Relaxed structures: P63/mmc MoSe2(0001) on P-3m1 BaMg2Sb2(0001)

9 cells of MoSe2(0001) on 4 of BaMg2Sb2(0001), with [2-1-10] along [11-20]; the film is strained by −3.8% and −3.8% in the plane and +2.4% along its normal. The learned potential PET-MAD placed the film on the substrate, for up to three pairs of terminations. DFT then relaxed up to 6 Å on each side of the interface, with the rest of the substrate held and the rest of the film rigid, and the same atoms of each slab alone.

The strained slab of P63/mmc MoSe2(0001) alone (36 Mo and 72 Se atoms), relaxed in r2SCAN+rVV10:
108
Lattice="9.5518 0 0 -4.7759 8.2721 0 0 0 38.4" pbc="T T F"
Se -0.851 2.348 7.441
Se 2.333 2.348 7.442
Se 5.517 2.348 7.441
Se -2.442 5.106 7.442
Se 0.741 5.106 7.442
Se 3.925 5.106 7.441
Se -4.035 7.863 7.441
Se -0.851 7.863 7.441
Se 2.333 7.863 7.442
Mo 0.742 1.429 9.142
Mo 3.926 1.429 9.142
Mo 7.11 1.429 9.142
Mo -0.85 4.187 9.142
Mo 2.334 4.187 9.142
Mo 5.518 4.187 9.142
Mo -2.442 6.944 9.142
Mo 0.742 6.944 9.142
Mo 3.926 6.944 9.142
Se -0.85 2.349 10.844
Se 2.333 2.349 10.844
Se 5.517 2.349 10.844
Se -2.442 5.106 10.844
Se 0.742 5.106 10.844
Se 3.925 5.106 10.844
Se -4.034 7.863 10.844
Se -0.85 7.863 10.844
Se 2.333 7.863 10.844
Se 0.738 1.427 14.142
Se 3.922 1.427 14.142
Se 7.106 1.427 14.142
Se -0.854 4.184 14.142
Se 2.33 4.184 14.142
Se 5.514 4.184 14.142
Se -2.446 6.942 14.142
Se 0.738 6.942 14.142
Se 3.922 6.942 14.142
Mo -0.854 2.346 15.843
Mo 2.33 2.346 15.843
Mo 5.514 2.346 15.843
Mo -2.446 5.103 15.843
Mo 0.738 5.103 15.843
Mo 3.922 5.103 15.843
Mo -4.038 7.861 15.843
Mo -0.854 7.861 15.843
Mo 2.33 7.861 15.843
Se 0.739 1.427 17.545
Se 3.923 1.427 17.545
Se 7.106 1.427 17.545
Se -0.853 4.184 17.545
Se 2.331 4.184 17.545
Se 5.514 4.184 17.545
Se -2.445 6.942 17.545
Se 0.739 6.942 17.545
Se 3.923 6.942 17.545
Se -0.852 2.343 20.858
Se 2.332 2.343 20.858
Se 5.516 2.343 20.858
Se -2.444 5.1 20.858
Se 0.74 5.1 20.858
Se 3.924 5.1 20.858
Se -4.036 7.857 20.858
Se -0.852 7.857 20.858
Se 2.332 7.857 20.858
Mo 0.74 1.424 22.559
Mo 3.924 1.424 22.559
Mo 7.107 1.424 22.559
Mo -0.852 4.181 22.559
Mo 2.332 4.181 22.559
Mo 5.515 4.181 22.559
Mo -2.444 6.939 22.559
Mo 0.74 6.939 22.559
Mo 3.923 6.939 22.559
Se -0.852 2.343 24.259
Se 2.332 2.343 24.259
Se 5.516 2.343 24.259
Se -2.444 5.101 24.259
Se 0.74 5.101 24.259
Se 3.924 5.101 24.259
Se -4.036 7.858 24.259
Se -0.852 7.858 24.259
Se 2.332 7.858 24.259
Se 0.741 1.422 27.568
Se 3.925 1.422 27.568
Se 7.109 1.422 27.568
Se -0.851 4.179 27.568
Se 2.333 4.179 27.568
Se 5.517 4.179 27.568
Se -2.442 6.937 27.568
Se 0.741 6.937 27.568
Se 3.925 6.937 27.568
Mo -0.85 2.341 29.261
Mo 2.333 2.341 29.261
Mo 5.517 2.341 29.261
Mo -2.442 5.099 29.261
Mo 0.742 5.099 29.261
Mo 3.925 5.099 29.261
Mo -4.034 7.856 29.261
Mo -0.85 7.856 29.261
Mo 2.334 7.856 29.261
Se 0.744 1.423 30.961
Se 3.928 1.423 30.961
Se 7.112 1.423 30.961
Se -0.848 4.18 30.961
Se 2.336 4.18 30.961
Se 5.52 4.18 30.961
Se -2.44 6.937 30.961
Se 0.744 6.937 30.961
Se 3.928 6.937 30.961
